Relaxed surfaces of CsAs4O6Cl (P6/mmm)

Miller indices refer to the conventional cell with roughly a = 5.3 Å, c = 9.4 Å. A slab's termination, or an adsorbate's site, needn't be the most stable one. Unless it was free, the lattice is the bulk crystal's, which may come from another functional.

A (0001) slab (16 As, 4 Cl, 4 Cs and 24 O atoms), relaxed in r2SCAN+rVV10:
48
Lattice="5.3019 0 0 0 9.1832 0 0 0 35.208" pbc="T T F"
Cl 0 0 9.096
As 2.651 1.497 10.046
As 0 3.022 10.038
As 0 6.161 10.038
As 2.651 7.686 10.046
O 1.351 2.342 11.006
O 3.951 2.342 11.006
O 0 4.592 10.952
O 1.351 6.842 11.006
O 3.951 6.842 11.006
O 2.651 0 11.052
Cs 0 0 12.883
Cs 2.651 4.592 12.965
O 2.651 0 14.829
O 1.325 2.295 14.835
O 3.977 2.295 14.835
O 0 4.592 14.84
O 1.325 6.888 14.835
O 3.977 6.888 14.835
As 2.651 1.528 15.798
As 0 3.058 15.803
As 0 6.125 15.803
As 2.651 7.656 15.798
Cl 0 0 17.615
Cl 2.651 4.592 17.593
As 2.651 1.533 19.405
As 0 3.064 19.41
As 0 6.119 19.41
As 2.651 7.65 19.405
O 2.651 0 20.368
O 1.326 2.297 20.373
O 3.976 2.297 20.373
O 0 4.592 20.379
O 1.326 6.887 20.373
O 3.976 6.887 20.373
Cs 0 0 22.243
Cs 2.651 4.592 22.325
O 1.3 2.25 24.202
O 4.002 2.25 24.202
O 0 4.592 24.156
O 1.3 6.933 24.202
O 4.002 6.933 24.202
O 2.651 0 24.256
As 2.651 1.57 25.17
As 0 3.095 25.162
As 0 6.089 25.162
As 2.651 7.614 25.17
Cl 2.651 4.592 26.112

A (0001) slab (24 As, 6 Cl, 6 Cs and 36 O atoms), relaxed in r2SCAN+rVV10 with the first 26 atoms held:
72
Lattice="5.3019 0 0 0 9.1832 0 0 0 44.6221" pbc="T T F"
Cl 0 0 17.604
Cl 2.651 4.592 17.604
As 2.651 1.531 19.409
As 0 3.061 19.409
As 0 6.122 19.409
As 2.651 7.653 19.409
O 2.651 0 20.398
O 1.325 2.296 20.398
O 3.976 2.296 20.398
O 0 4.592 20.398
O 1.325 6.887 20.398
O 3.976 6.887 20.398
Cs 0 0 22.311
Cs 2.651 4.592 22.311
O 2.651 0 24.224
O 1.325 2.296 24.224
O 3.976 2.296 24.224
O 0 4.592 24.224
O 1.325 6.887 24.224
O 3.976 6.887 24.224
As 2.651 1.531 25.213
As 0 3.061 25.213
As 0 6.122 25.213
As 2.651 7.653 25.213
Cl 0 0 27.018
Cl 2.651 4.592 27.018
Cl 0 0 9.096
As 2.651 1.497 10.046
As 0 3.022 10.038
As 0 6.161 10.038
As 2.651 7.686 10.046
O 1.351 2.342 11.006
O 3.951 2.342 11.006
O 0 4.592 10.952
O 1.351 6.842 11.006
O 3.951 6.842 11.006
O 2.651 0 11.052
Cs 0 0 12.883
Cs 2.651 4.592 12.965
O 2.651 0 14.829
O 1.325 2.295 14.835
O 3.977 2.295 14.835
O 0 4.592 14.84
O 1.325 6.888 14.835
O 3.977 6.888 14.835
As 2.651 1.528 15.798
As 0 3.058 15.803
As 0 6.125 15.803
As 2.651 7.656 15.798
As 2.651 1.533 28.819
As 0 3.064 28.824
As 0 6.119 28.824
As 2.651 7.65 28.819
O 2.651 0 29.782
O 1.326 2.297 29.787
O 3.976 2.297 29.787
O 0 4.592 29.793
O 1.326 6.887 29.787
O 3.976 6.887 29.787
Cs 0 0 31.657
Cs 2.651 4.592 31.739
O 1.3 2.25 33.616
O 4.002 2.25 33.616
O 0 4.592 33.57
O 1.3 6.933 33.616
O 4.002 6.933 33.616
O 2.651 0 33.67
As 2.651 1.57 34.584
As 0 3.095 34.576
As 0 6.089 34.576
As 2.651 7.614 34.584
Cl 2.651 4.592 35.526
